Relaxed structures: P6222 NbSi2(0001) on Cmce KO(111)

2 cells of NbSi2(0001) on 1 of KO(111), with [11-20] along [1-10]; the film is strained by +0.6% and −3.5% in the plane and +0.8% along its normal. The learned potential PET-MAD placed the film on the substrate, for up to three pairs of terminations. DFT then relaxed up to 6 Å on each side of the interface, with the rest of the substrate held and the rest of the film rigid, and the same atoms of each slab alone.

The interface (20 K, 12 Nb, 20 O and 24 Si atoms), relaxed in r2SCAN+rVV10:
76
Lattice="4.8002 0 0 -0.175 8.017 0 0 0 44.8" pbc="T T F"
K 3.811 3.9 6.676
O 1.415 4.815 7.232
K 2.187 7.412 7.189
O 3.83 1.532 7.821
O 4.706 0.316 7.965
K 1.419 2.437 8.488
O 2.272 5.035 8.459
K -0.103 5.983 9.181
K 3.908 1.014 10.405
O 1.521 1.936 11.102
K 2.344 4.49 11.095
O 3.834 6.648 11.625
O -0.083 5.428 11.777
O 2.404 2.13 12.307
K 1.424 7.585 12.313
K 0.014 3.055 13.011
K 3.911 6.15 14.235
K 2.502 1.62 14.932
O 1.521 7.075 14.938
O 4.009 3.777 15.468
O 0.092 2.557 15.62
K 1.599 4.715 16.156
O 2.404 7.276 16.151
K 0.189 0.185 16.854
K 4.086 3.279 18.078
O 1.696 4.205 18.781
K 2.502 6.767 18.776
O 4.184 0.907 19.312
O 0.021 7.66 19.448
K 1.765 1.787 19.887
O 2.589 4.428 19.985
K 0.245 5.3 20.673
K 4.162 0.482 21.852
O 1.731 1.389 22.344
K 2.758 3.728 22.667
O 0.352 5.01 23.561
K 1.695 7.345 23.995
K 0.681 2.401 24.315
O 0.842 4.995 24.912
O 3.439 1.058 25.042
Nb 3.38 1.024 26.845
Nb 0.863 5.016 26.858
Si 3.289 3.738 27.172
Si 3.27 6.32 27.18
Si 0.808 7.743 27.21
Si 0.987 2.338 27.308
Si 0.916 6.352 29.345
Si 3.387 2.339 29.381
Si 0.867 3.706 29.383
Nb 3.293 5.021 29.422
Si 3.179 7.706 29.38
Nb 0.973 1.007 29.467
Si 2.196 0.272 31.622
Si 4.553 1.744 31.619
Nb 2.128 3.015 31.6
Si 4.498 4.287 31.611
Si 2.075 5.748 31.605
Nb 4.452 7.017 31.594
Nb 3.374 1.009 33.809
Si 0.894 2.373 33.816
Si 3.367 3.656 33.819
Nb 0.887 5.018 33.809
Si 3.207 6.381 33.816
Si 0.879 7.664 33.819
Nb 0.975 1.01 36.022
Si 3.404 2.37 36.007
Si 0.86 3.66 36.006
Nb 3.288 5.019 36.022
Si 0.916 6.378 36.007
Si 3.173 7.668 36.006
Nb 2.134 3.017 38.141
Nb 4.447 7.025 38.141
Si 2.276 0.306 38.213
Si 4.479 1.724 38.22
Si 4.589 4.314 38.213
Si 1.992 5.733 38.22

The strained slab of P6222 NbSi2(0001) alone (12 Nb and 24 Si atoms), relaxed in r2SCAN+rVV10:
36
Lattice="4.8002 0 0 -0.175 8.017 0 0 0 25.6" pbc="T T F"
Si 1.154 2.235 7.185
Si 3.104 3.794 7.184
Nb 3.506 1.013 7.327
Nb 0.752 5.015 7.327
Si 3.114 6.343 7.282
Si 0.968 7.702 7.283
Nb 1.004 1.014 9.542
Si 3.436 2.363 9.476
Si 0.82 3.665 9.477
Nb 3.251 5.014 9.541
Si 0.902 6.366 9.49
Si 3.178 7.68 9.49
Si 2.21 0.277 11.702
Si 4.54 1.736 11.695
Nb 2.128 3.014 11.686
Si 4.515 4.293 11.695
Si 2.045 5.751 11.701
Nb 4.44 7.023 11.691
Nb 3.371 1.01 13.9
Si 0.891 2.373 13.907
Si 3.364 3.656 13.91
Nb 0.883 5.019 13.9
Si 3.203 6.382 13.907
Si 0.876 7.665 13.91
Nb 0.972 1.011 16.114
Si 3.401 2.37 16.099
Si 0.857 3.66 16.097
Nb 3.285 5.02 16.114
Si 0.913 6.379 16.099
Si 3.169 7.669 16.097
Nb 2.131 3.017 18.233
Nb 4.444 7.026 18.233
Si 2.273 0.306 18.305
Si 4.476 1.725 18.311
Si 4.585 4.315 18.305
Si 1.988 5.734 18.311
